Relaxed point defects in CaSiO3 (Pm-3m)

Each is one defect in a periodic cell, named by the atoms that it adds and removes. Nearby atoms may have rearranged, and its site needn't be the most stable one. Unless it was free, the lattice is the bulk crystal's, which may come from another functional.

F in place of one O atom (Ca16FO47Si16, charge +1), loosely relaxed in r2SCAN:
80
Lattice="7.1417 7.1417 0 7.1417 0 -7.1417 0 7.1417 -7.1417" pbc="T T T"
F 7.142 8.79 -12.62
O 10.712 12.372 -12.571
Si 9.107 8.924 -12.491
Si 12.501 12.487 -12.498
O 7.141 5.499 -12.425
O 10.781 9.043 -12.377
Ca 7.142 3.57 -10.697
Ca 7.141 7.122 -10.682
O 5.469 8.914 -10.749
O 8.815 8.909 -10.749
Ca 7.142 10.717 -10.694
Ca 10.735 10.734 -10.684
O 9 12.482 -10.715
O 12.427 12.493 -10.712
Ca 10.691 14.249 -10.697
O 7.142 5.269 -8.997
O 10.712 8.837 -9.036
O 7.142 12.408 -8.999
Si 5.36 5.346 -8.925
Si 8.925 5.349 -8.925
O 3.572 5.423 -8.856
O 10.713 5.423 -8.857
O 5.434 7.133 -8.929
O 8.849 7.136 -8.925
Si 5.355 8.915 -8.928
Si 8.926 8.919 -8.928
Si 12.503 8.914 -8.928
O 7.141 8.998 -8.855
O 9.012 10.701 -8.937
O 12.416 10.7 -8.917
Si 8.924 12.488 -8.928
O 7.141 1.854 -8.779
Ca 7.142 3.589 -7.155
Ca 3.589 7.109 -7.16
Ca 7.141 7.124 -7.155
Ca 10.693 7.109 -7.16
Ca 7.141 10.7 -7.152
Ca 10.692 10.722 -7.161
Ca 7.141 14.245 -7.174
O 5.431 5.349 -7.139
O 8.852 5.345 -7.139
O 1.9 8.917 -7.113
O 5.261 8.92 -7.144
O 9.022 8.924 -7.144
O 12.383 8.911 -7.113
O 5.433 12.491 -7.141
O 8.85 12.487 -7.141
O 7.142 8.8 -5.468
O 5.477 3.525 -5.364
O 8.806 3.522 -5.359
O 3.57 5.231 -5.43
Si 1.781 5.344 -5.356
Si 5.353 5.346 -5.356
Si 8.928 5.344 -5.356
O 5.259 7.131 -5.35
O 9.024 7.128 -5.354
O 1.903 7.159 -5.363
O 12.38 7.161 -5.357
Si 5.396 8.922 -5.353
Si 8.889 8.919 -5.353
O 5.499 10.712 -5.355
O 8.784 10.709 -5.351
Si 5.178 1.784 -5.35
O 7.141 5.424 -5.282
O 3.503 1.901 -5.235
O 5.283 5.336 -3.573
O 1.857 5.356 -3.571
Ca 3.591 7.108 -3.556
Ca 7.142 7.123 -3.569
O 5.49 8.922 -3.563
O 8.793 8.917 -3.563
Ca 3.548 3.592 -3.543
O 3.569 1.695 -1.895
Si 1.779 1.776 -1.786
O 1.867 3.562 -1.779
O 5.272 3.556 -1.791
Si 5.36 5.343 -1.786
O 5.437 7.129 -1.786
O 8.846 7.133 -1.781
Ca 3.592 3.58 -0.02

F in place of one O atom (Ca16FO47Si16, charge -1), loosely relaxed in r2SCAN:
80
Lattice="7.1417 7.1417 0 7.1417 0 -7.1417 0 7.1417 -7.1417" pbc="T T T"
Ca 10.693 10.705 -14.264
O 7.144 5.545 -12.464
O 10.745 12.383 -12.548
Si 12.507 12.528 -12.496
Si 9.028 8.931 -12.408
O 10.759 9.065 -12.349
Ca 7.299 7.243 -10.812
O 5.563 8.848 -10.766
Ca 7.114 3.616 -10.673
O 5.335 5.436 -10.713
Ca 3.61 7.099 -10.689
Ca 7.21 10.69 -10.738
Ca 10.729 10.74 -10.682
O 9 12.401 -10.69
O 8.924 9.081 -10.533
O 10.746 8.865 -9.071
O 7.149 5.306 -8.96
O 8.908 7.123 -9.029
Si 5.38 8.916 -8.957
O 12.453 10.73 -9.008
O 7.157 12.448 -8.973
O 3.595 5.414 -8.884
Si 5.386 5.367 -8.933
Si 8.925 5.355 -8.93
O 10.734 5.381 -8.877
O 5.411 7.141 -8.858
Si 8.969 8.931 -8.863
Si 12.482 8.936 -8.889
Si 8.943 12.493 -8.932
O 8.984 3.582 -8.816
O 12.57 7.129 -8.831
O 7.151 8.954 -8.775
O 8.982 10.733 -8.763
O 7.102 1.844 -8.722
O 2.027 8.815 -7.277
O 1.777 5.449 -7.154
O 8.886 5.503 -7.156
Ca 0.116 7.103 -7.196
Ca 7.128 7.115 -7.175
Ca 10.717 7.083 -7.194
O 5.213 8.999 -7.15
O 12.109 9.028 -7.164
Ca 7.105 10.715 -7.16
Ca 10.683 10.771 -7.174
Ca 7.187 3.57 -7.107
O 5.428 5.286 -7.139
Ca 3.584 7.115 -7.149
O 9.081 8.813 -7.116
O 5.425 12.416 -7.142
F 6.712 1.62 -5.83
O 8.869 3.703 -5.455
O 7.136 8.775 -5.507
O 8.742 10.711 -5.467
Si 5.142 1.796 -5.39
O 3.625 5.083 -5.389
Si 8.954 5.398 -5.351
O 5.211 7.128 -5.422
O 12.257 7.148 -5.426
Si 5.374 8.925 -5.352
O 5.523 3.555 -5.285
Si 1.832 5.305 -5.34
Si 5.367 5.33 -5.35
O 7.143 5.502 -5.297
Si 8.89 8.935 -5.334
O 5.513 10.717 -5.282
O 2.114 6.953 -5.225
O 9.061 7.151 -5.224
O 3.49 1.959 -5.136
O 5.326 5.429 -3.556
Ca 7.144 7.131 -3.56
O 5.513 8.848 -3.562
O 8.718 9.041 -3.553
Ca 3.603 3.624 -3.5
O 1.827 5.189 -3.548
Ca 3.636 7.133 -3.53
O 3.62 1.751 -2.037
O 5.353 3.565 -1.868
O 8.88 7.135 -1.925
Si 1.811 1.791 -1.807
Si 5.385 5.348 -1.777

F in place of one O atom (Ca16FO47Si16, atomic moments summing to 0.7 μB), loosely relaxed in r2SCAN:
80
Lattice="7.1417 7.1417 0 7.1417 0 -7.1417 0 7.1417 -7.1417" pbc="T T T"
O 10.728 12.342 -12.586
Si 9.133 8.926 -12.491
Si 12.496 12.502 -12.501
O 7.135 5.546 -12.417
O 10.795 9.07 -12.351
Ca 7.133 3.583 -10.689
Ca 7.183 7.157 -10.704
O 5.485 8.918 -10.726
O 8.841 8.914 -10.66
Ca 7.177 10.69 -10.724
Ca 10.733 10.738 -10.677
O 9.025 12.5 -10.701
O 12.42 12.487 -10.712
Ca 10.703 14.243 -10.693
O 10.73 8.823 -9.067
O 7.148 5.262 -9.007
O 7.151 12.393 -9.016
Si 5.373 5.346 -8.931
Si 8.93 5.345 -8.925
O 5.46 7.129 -8.935
O 8.844 7.122 -8.909
Si 5.359 8.917 -8.94
Si 8.945 8.917 -8.916
Si 12.497 8.917 -8.91
O 9.031 10.711 -8.923
O 12.415 10.706 -8.921
Si 8.933 12.484 -8.927
O 3.584 5.434 -8.843
O 10.726 5.431 -8.849
O 7.142 9.002 -8.814
O 7.136 1.86 -8.732
Ca 3.602 7.108 -7.168
Ca 7.136 7.109 -7.162
Ca 10.698 7.101 -7.173
O 2.002 8.918 -7.204
Ca 7.137 10.706 -7.158
Ca 10.703 10.722 -7.172
Ca 7.195 14.25 -7.165
Ca 7.184 3.569 -7.115
O 5.454 5.343 -7.148
O 8.85 5.355 -7.148
O 5.223 8.913 -7.145
O 9.064 8.925 -7.142
O 12.265 8.917 -7.138
O 5.461 12.499 -7.149
O 8.845 12.476 -7.145
F 6.818 1.581 -5.541
O 7.144 8.764 -5.505
Si 5.153 1.775 -5.352
O 5.49 3.543 -5.362
O 8.838 3.615 -5.352
O 3.589 5.159 -5.436
Si 1.799 5.339 -5.351
Si 5.36 5.33 -5.36
Si 8.944 5.36 -5.353
O 2.009 7.073 -5.365
O 5.219 7.124 -5.354
O 9.068 7.135 -5.356
Si 5.403 8.917 -5.353
Si 8.886 8.925 -5.352
O 5.535 10.709 -5.363
O 8.74 10.714 -5.35
O 7.142 5.464 -5.277
O 12.257 7.13 -5.35
O 3.486 1.951 -5.186
O 1.876 5.348 -3.56
O 5.28 5.338 -3.572
Ca 3.599 7.108 -3.554
Ca 7.135 7.115 -3.567
O 5.53 8.917 -3.562
O 8.745 8.913 -3.563
Ca 3.57 3.605 -3.526
O 3.588 1.69 -1.969
Si 1.799 1.777 -1.797
O 1.88 3.569 -1.793
O 5.274 3.564 -1.786
Si 5.376 5.346 -1.789
O 5.466 7.129 -1.781
O 8.84 7.124 -1.791
Ca 3.598 3.58 -0.025

One interstitial Ru atom (Ca16O48RuSi16, charge +2, atomic moments summing to 1.9 μB), loosely relaxed in r2SCAN:
81
Lattice="7.1417 7.1417 0 7.1417 0 -7.1417 0 7.1417 -7.1417" pbc="T T T"
O 7.133 8.916 -12.49
O 12.505 10.712 -12.475
O 10.701 12.474 -12.464
Si 12.465 12.467 -12.471
Si 8.928 9.022 -12.376
O 8.926 7.144 -12.298
O 5.382 5.35 -10.716
Ca 3.594 7.139 -10.719
Ca 7.119 7.142 -10.708
O 12.494 8.931 -10.714
O 8.939 8.997 -10.691
Ca 10.739 10.712 -10.714
Ca 14.257 10.709 -10.712
O 8.909 12.426 -10.74
Si 8.927 12.399 -9.054
Si 5.392 5.326 -8.957
O 5.442 7.14 -8.965
O 8.923 7.143 -8.973
O 12.419 7.141 -8.968
Si 5.391 8.956 -8.957
O 7.154 8.953 -8.96
Si 12.465 8.955 -8.958
O 12.501 10.71 -8.956
O 8.932 3.575 -8.895
O 7.157 5.329 -8.923
O 3.58 5.369 -8.946
Si 8.927 5.353 -8.919
O 3.57 8.904 -8.904
Si 8.927 8.931 -8.929
O 10.7 8.945 -8.935
O 8.93 10.7 -8.913
O 8.944 12.384 -7.167
O 8.914 1.89 -7.124
Ca 3.585 3.57 -7.146
Ca 7.126 3.569 -7.141
O 5.41 5.299 -7.142
O 12.413 5.307 -7.142
O 8.943 5.389 -7.14
Ru 1.786 7.137 -7.142
Ca 4.174 7.147 -7.145
Ca 7.222 7.139 -7.143
Ca 10.632 7.143 -7.143
Ca 13.679 7.137 -7.143
O 8.915 8.894 -7.146
O 5.439 8.977 -7.144
O 12.438 8.981 -7.144
Ca 3.585 10.71 -7.141
Ca 7.13 10.713 -7.145
O 3.555 1.805 -5.357
O 8.929 3.58 -5.379
O 7.153 5.331 -5.357
O 3.566 5.374 -5.354
Si 8.927 5.35 -5.359
O 3.58 8.915 -5.371
Si 8.927 8.928 -5.366
O 8.926 10.704 -5.387
O 7.145 12.517 -5.386
Si 5.319 1.813 -5.329
O 5.348 3.57 -5.331
Si 5.388 5.325 -5.33
O 5.438 7.14 -5.321
O 8.927 7.139 -5.314
O 12.416 7.141 -5.319
O 7.157 8.946 -5.331
Si 5.393 8.955 -5.33
Si 1.784 5.256 -5.222
O 5.337 1.789 -3.571
O 1.799 1.86 -3.602
Ca 3.596 3.57 -3.572
Ca 7.115 3.569 -3.574
O 5.363 5.35 -3.574
Ca 3.594 7.144 -3.567
Ca 7.118 7.136 -3.579
O 1.766 5.277 -3.539
O 8.925 7.136 -1.986
Si 1.787 1.881 -1.917
O 5.346 3.57 -1.812
O 3.555 5.339 -1.817
Si 5.32 5.326 -1.816
O 7.133 5.364 -1.772
O 7.144 8.91 -1.786

One interstitial Ru atom (Ca16O48RuSi16, charge +4), loosely relaxed in r2SCAN:
81
Lattice="7.1417 7.1417 0 7.1417 0 -7.1417 0 7.1417 -7.1417" pbc="T T T"
O 8.656 8.486 -13.905
Ru 7.45 7.156 -12.966
O 5.552 7.161 -12.52
O 12.479 10.746 -12.475
Si 12.449 12.454 -12.493
Si 9.082 9.137 -12.353
O 7.068 5.362 -12.236
O 7.083 8.952 -12.218
O 8.992 7.013 -11.911
O 9.082 12.343 -10.826
O 12.428 8.954 -10.743
O 9.035 9.202 -10.673
Ca 10.814 10.748 -10.689
Ca 14.235 10.719 -10.707
O 12.34 12.576 -10.662
Ca 7.068 7.146 -10.371
Si 8.97 12.467 -9.166
O 8.976 7.151 -9.074
O 7.148 5.333 -8.969
O 7.153 8.965 -8.984
Si 12.448 8.996 -8.978
O 12.486 10.736 -8.959
Si 8.942 5.325 -8.902
O 10.717 5.314 -8.863
Si 5.338 5.37 -8.881
Si 5.338 8.933 -8.887
Si 8.94 8.96 -8.904
O 3.502 5.39 -8.769
O 5.347 7.149 -8.815
O 3.512 8.916 -8.774
O 10.718 8.986 -8.849
O 8.93 3.485 -8.668
O 8.938 10.793 -8.732
O 5.548 1.765 -7.185
Ca 3.627 3.568 -7.16
Ca 7.141 3.581 -7.162
O 8.887 5.503 -7.169
Ca 10.714 7.152 -7.227
O 8.877 8.817 -7.167
Ca 3.641 10.75 -7.171
Ca 7.156 10.752 -7.163
O 5.512 12.529 -7.188
O 5.408 5.299 -7.135
Ca 3.563 7.15 -7.128
Ca 7.134 7.156 -7.138
O 5.416 9.016 -7.141
O 1.499 5.795 -6.814
O 8.97 3.616 -5.574
O 8.967 10.723 -5.582
O 10.757 5.477 -5.494
O 10.76 8.846 -5.509
O 3.611 5.351 -5.421
Si 5.382 5.362 -5.381
Si 8.94 5.402 -5.433
O 5.38 7.161 -5.407
O 3.592 8.931 -5.434
Si 8.938 8.934 -5.435
Si 5.38 8.954 -5.387
Si 5.31 1.86 -5.346
O 5.361 3.562 -5.336
O 7.155 5.346 -5.32
O 8.896 7.162 -5.263
O 7.152 8.978 -5.311
Si 1.945 5.225 -5.18
Ca 7.089 7.157 -3.767
O 1.948 1.985 -3.692
Ca 3.687 3.565 -3.564
Ca 7.105 3.596 -3.553
O 5.304 5.363 -3.599
Ca 10.715 7.153 -3.612
O 5.198 1.727 -3.525
O 1.874 4.992 -3.484
Ca 3.667 7.172 -3.524
Si 1.836 1.847 -2.038
O 7.199 5.31 -1.992
O 8.956 7.166 -2.046
O 7.195 8.993 -2.005
O 5.248 7.152 -1.903
O 5.353 3.566 -1.829
Si 5.301 5.307 -1.835
Ca 7.101 7.15 -0.927

One interstitial Ru atom (Ca16O48RuSi16), loosely relaxed in r2SCAN:
81
Lattice="7.1417 7.1417 0 7.1417 0 -7.1417 0 7.1417 -7.1417" pbc="T T T"
O 8.929 10.724 -12.46
O 12.507 10.715 -12.486
O 10.705 12.48 -12.476
Si 12.476 12.474 -12.477
Si 8.927 8.973 -12.447
O 8.927 7.176 -12.22
Ca 3.575 7.137 -10.705
Ca 7.132 7.144 -10.719
O 12.504 8.94 -10.711
O 8.933 8.981 -10.702
Ca 7.148 10.713 -10.715
Ca 10.706 10.712 -10.715
O 8.922 12.458 -10.727
O 12.516 12.484 -10.719
Si 5.384 5.329 -8.956
O 5.441 7.14 -8.973
O 12.421 7.139 -8.975
O 7.15 8.949 -8.953
Si 12.476 8.95 -8.952
Si 5.38 8.95 -8.952
O 8.932 10.696 -8.992
Si 8.926 12.442 -8.975
O 7.156 5.334 -8.938
Si 8.926 5.342 -8.943
O 3.597 5.358 -8.94
O 8.922 7.145 -8.941
O 3.585 8.908 -8.908
Si 8.928 8.944 -8.948
O 10.706 8.938 -8.942
O 14.271 8.914 -8.917
O 12.504 10.709 -8.944
O 8.932 12.21 -7.184
O 8.923 2.014 -7.123
Ca 3.582 3.573 -7.148
Ca 7.137 3.56 -7.14
O 5.432 5.308 -7.146
O 12.411 5.312 -7.146
O 8.933 5.351 -7.141
Ru 1.785 7.11 -7.12
Ca 4.096 7.145 -7.145
Ca 7.209 7.142 -7.144
Ca 10.644 7.143 -7.144
Ca 13.759 7.141 -7.144
O 8.922 8.94 -7.148
O 5.443 8.972 -7.141
O 12.421 8.972 -7.141
Ca 3.574 10.701 -7.14
Ca 7.132 10.717 -7.147
O 7.114 1.789 -5.351
O 3.582 5.37 -5.368
O 8.926 7.142 -5.35
O 3.598 8.929 -5.361
O 7.13 12.511 -5.38
O 3.554 1.801 -5.346
Si 5.326 1.811 -5.33
O 1.786 3.566 -5.317
O 5.345 3.573 -5.343
Si 1.786 5.329 -5.33
Si 5.379 5.332 -5.336
O 7.152 5.336 -5.345
Si 8.928 5.342 -5.342
O 5.44 7.141 -5.314
O 12.417 7.142 -5.314
O 7.156 8.945 -5.336
Si 8.926 8.944 -5.345
Si 5.385 8.953 -5.331
O 1.791 1.821 -3.577
O 5.34 1.798 -3.569
Ca 0.019 3.572 -3.573
Ca 3.552 3.573 -3.574
O 1.778 5.313 -3.566
O 5.35 5.342 -3.578
Ca 3.58 7.145 -3.577
Ca 7.137 7.136 -3.564
O 8.924 7.124 -2.024
Si 1.787 1.814 -1.819
O 1.789 3.574 -1.814
O 5.342 3.568 -1.801
O 3.554 5.343 -1.809
Si 5.326 5.329 -1.815
O 7.114 5.35 -1.789

One interstitial Ru atom (Ca16O48RuSi16, charge +1, atomic moments summing to 1 μB), relaxed in r2SCAN:
81
Lattice="7.1417 7.1417 0 7.1417 0 -7.1417 0 7.1417 -7.1417" pbc="T T T"
O 8.929 10.725 -12.457
O 10.704 12.475 -12.464
Si 12.471 12.472 -12.473
Si 8.929 9.01 -12.412
O 8.926 7.172 -12.292
O 5.384 5.338 -10.717
Ca 3.582 7.136 -10.707
Ca 7.129 7.145 -10.721
O 12.501 8.943 -10.712
O 8.939 8.962 -10.696
Ca 10.727 10.712 -10.714
Ca 14.273 10.708 -10.711
Si 5.388 5.329 -8.955
O 5.436 7.141 -8.971
O 12.426 7.141 -8.973
Si 5.385 8.952 -8.955
O 7.15 8.954 -8.964
Si 12.47 8.951 -8.954
O 8.931 10.698 -8.978
Si 8.926 12.411 -9.015
O 7.158 5.333 -8.93
Si 8.927 5.351 -8.93
O 8.922 7.144 -8.928
O 3.574 8.907 -8.906
Si 8.927 8.937 -8.938
O 10.703 8.944 -8.939
O 12.508 10.709 -8.945
O 10.734 12.495 -8.948
O 8.936 12.287 -7.169
O 8.919 1.981 -7.124
Ca 3.585 3.578 -7.149
Ca 7.128 3.56 -7.138
O 5.417 5.314 -7.142
O 8.94 5.338 -7.14
O 12.414 5.318 -7.142
Ru 1.785 7.134 -7.136
Ca 4.11 7.148 -7.145
Ca 7.209 7.14 -7.144
Ca 10.644 7.142 -7.144
Ca 13.745 7.138 -7.146
O 8.915 8.947 -7.147
O 5.443 8.965 -7.144
O 12.434 8.967 -7.144
Ca 3.583 10.7 -7.139
Ca 7.129 10.722 -7.148
Si 8.927 5.345 -5.351
O 3.566 5.37 -5.358
O 8.926 7.137 -5.362
O 3.595 8.934 -5.361
Si 8.927 8.928 -5.355
O 10.696 8.939 -5.354
O 7.144 12.511 -5.38
Si 5.324 1.811 -5.332
O 7.12 1.794 -5.342
O 1.785 3.555 -5.315
O 5.338 3.573 -5.343
Si 1.784 5.267 -5.271
Si 5.382 5.33 -5.333
O 7.15 5.331 -5.348
O 5.429 7.139 -5.316
O 12.427 7.14 -5.315
O 7.158 8.941 -5.329
Si 5.389 8.953 -5.331
O 5.372 10.715 -5.343
O 1.798 1.802 -3.583
O 5.332 1.801 -3.57
Ca 3.581 3.568 -3.572
Ca 7.127 3.571 -3.575
O 1.772 5.331 -3.558
O 5.352 5.338 -3.576
O 8.914 5.327 -3.591
Ca 3.583 7.146 -3.579
Ca 7.129 7.135 -3.566
O 8.924 7.116 -1.982
Si 1.787 1.864 -1.867
O 1.791 3.579 -1.825
O 5.338 3.568 -1.802
O 3.554 5.344 -1.815
Si 5.323 5.329 -1.815
O 7.118 5.347 -1.787
O 7.141 8.915 -1.785

One interstitial Ru atom (Ca16O48RuSi16, charge +3, atomic moments summing to 1 μB), loosely relaxed in r2SCAN:
81
Lattice="7.1417 7.1417 0 7.1417 0 -7.1417 0 7.1417 -7.1417" pbc="T T T"
O 8.66 8.638 -13.955
Ru 7.6 7.21 -12.897
O 10.73 9.066 -12.591
Si 12.486 12.506 -12.504
Si 9.071 9.203 -12.388
O 12.56 10.777 -12.443
O 7.129 5.426 -12.193
O 7.087 8.945 -12.165
O 12.417 8.944 -10.751
O 5.205 5.509 -10.676
O 5.185 8.797 -10.655
O 9.052 9.113 -10.716
Ca 14.27 10.733 -10.727
Ca 10.794 10.802 -10.696
O 9.054 12.398 -10.744
Ca 10.78 7.191 -10.626
Ca 7.024 7.148 -10.371
O 8.948 7.145 -9.091
O 7.156 5.316 -8.991
O 12.375 7.161 -9.028
O 7.15 8.97 -8.982
Si 12.448 9.017 -8.991
O 12.462 10.759 -9.021
Si 8.94 12.49 -9.009
Si 8.944 5.327 -8.917
Si 5.333 5.376 -8.882
Si 5.32 8.928 -8.883
Si 8.931 8.946 -8.912
O 10.705 8.973 -8.874
O 10.712 5.33 -8.839
O 3.518 5.406 -8.761
O 5.356 7.147 -8.755
O 3.507 8.901 -8.761
O 8.931 10.759 -8.774
O 8.941 3.497 -8.678
O 5.5 1.852 -7.206
Ca 7.145 3.585 -7.17
O 8.873 5.519 -7.158
Ca 10.72 7.154 -7.202
O 8.882 8.789 -7.165
Ca 7.145 10.74 -7.177
Ca 10.769 10.665 -7.193
O 5.495 12.476 -7.188
O 5.456 5.26 -7.138
Ca 3.523 7.147 -7.098
Ca 7.115 7.15 -7.111
O 5.415 9.043 -7.135
O 1.518 5.612 -7.013
O 8.874 10.678 -5.559
O 5.525 0.043 -5.528
O 8.916 3.678 -5.509
O 3.654 5.092 -5.487
O 10.755 5.441 -5.47
O 10.751 8.916 -5.483
Si 5.326 1.829 -5.35
Si 5.376 5.326 -5.379
Si 8.936 5.433 -5.392
O 5.263 7.148 -5.42
Si 8.929 8.922 -5.417
Si 5.365 8.964 -5.38
O 5.481 3.53 -5.284
Si 1.986 5.175 -5.254
O 7.147 5.418 -5.294
O 7.134 8.901 -5.315
O 8.94 7.171 -5.24
O 2.201 6.882 -5.079
O 1.915 1.967 -3.655
Ca 7.065 7.153 -3.73
Ca 3.691 3.525 -3.575
O 5.258 5.377 -3.604
Ca 10.675 7.144 -3.571
Ca 7.141 3.609 -3.54
O 1.924 5.03 -3.516
Si 1.812 1.835 -1.982
O 7.141 5.328 -1.989
O 8.908 7.191 -1.978
O 7.162 9.002 -1.985
O 5.333 3.555 -1.863
Si 5.299 5.302 -1.846
Ca 7.023 7.157 -0.82
Ca 3.647 3.636 -0.024

One Si vacancy (Ca16O48Si15, net moment 1.4 μB), relaxed in r2SCAN:
79
Lattice="-7.1417 -7.1417 0 0 7.1417 7.1417 -7.1417 0 -7.1417" pbc="T T T"
Ca -14.167 -7.025 -7.025
Ca -10.829 -3.687 -7.025
Si -8.927 -1.785 -5.356
Ca -10.829 -7.025 -3.687
Ca -14.167 -3.687 -3.687
Ca -10.829 -3.687 -3.687
Ca -7.025 0.116 -3.687
O -8.927 -1.785 -3.567
Ca -7.171 -3.541 -3.541
Ca -10.683 -0.03 -3.541
O -5.356 1.785 -3.406
Si -8.927 -5.356 -1.785
O -8.927 -3.567 -1.785
Si -12.498 -1.785 -1.785
O -10.709 -1.785 -1.785
Si -8.927 -1.785 -1.785
O -7.145 -1.785 -1.785
Si -5.356 -1.785 -1.785
O -8.927 -0.004 -1.785
O -5.356 -0.019 -1.754
Si -8.927 1.785 -1.785
O -7.16 1.785 -1.754
O -3.552 1.785 -1.754
O -5.356 3.589 -1.754
Si -5.356 1.785 -1.741
Ca -10.683 -3.541 -0.03
O -8.927 -1.785 -0.004
O -5.356 -1.754 -0.019
Ca -7.171 -0.03 -0.03
Ca -3.541 -0.03 -0.03
O -8.895 1.785 -0.019
O -5.356 1.785 0.009
O -1.817 1.785 -0.019
Ca -7.171 3.6 -0.03
O -5.356 5.324 -0.019
Ca -7.025 -3.687 0.116
Ca -10.829 0.116 0.116
O -5.356 -3.406 1.785
Si -8.927 -1.785 1.785
O -7.16 -1.754 1.785
O -3.552 -1.754 1.785
Si -5.356 -1.741 1.785
O -8.895 -0.019 1.785
O -5.356 0.009 1.785
O -1.817 -0.019 1.785
O -10.547 1.785 1.785
Si -8.882 1.785 1.785
O -7.133 1.785 1.785
Si -5.356 1.785 1.785
O -3.58 1.785 1.785
Si -1.83 1.785 1.785
O -0.165 1.785 1.785
O -8.895 3.589 1.785
O -5.356 3.562 1.785
O -1.817 3.589 1.785
O -7.16 5.324 1.785
Si -5.356 5.311 1.785
O -3.552 5.324 1.785
O -5.356 6.976 1.785
O -5.356 -1.754 3.589
Ca -7.171 -0.03 3.6
O -8.895 1.785 3.589
O -5.356 1.785 3.562
O -1.817 1.785 3.589
Ca -3.541 3.6 3.6
O -5.356 5.324 3.589
O -1.785 5.356 3.574
O -5.356 -0.019 5.324
O -7.16 1.785 5.324
Si -5.356 1.785 5.311
O -3.552 1.785 5.324
O -5.356 3.589 5.324
O -1.785 3.574 5.356
O -3.567 5.356 5.356
Si -1.785 5.356 5.356
O -0.004 5.356 5.356
O -1.785 7.138 5.356
O -5.356 1.785 6.976
O -1.785 5.356 7.138
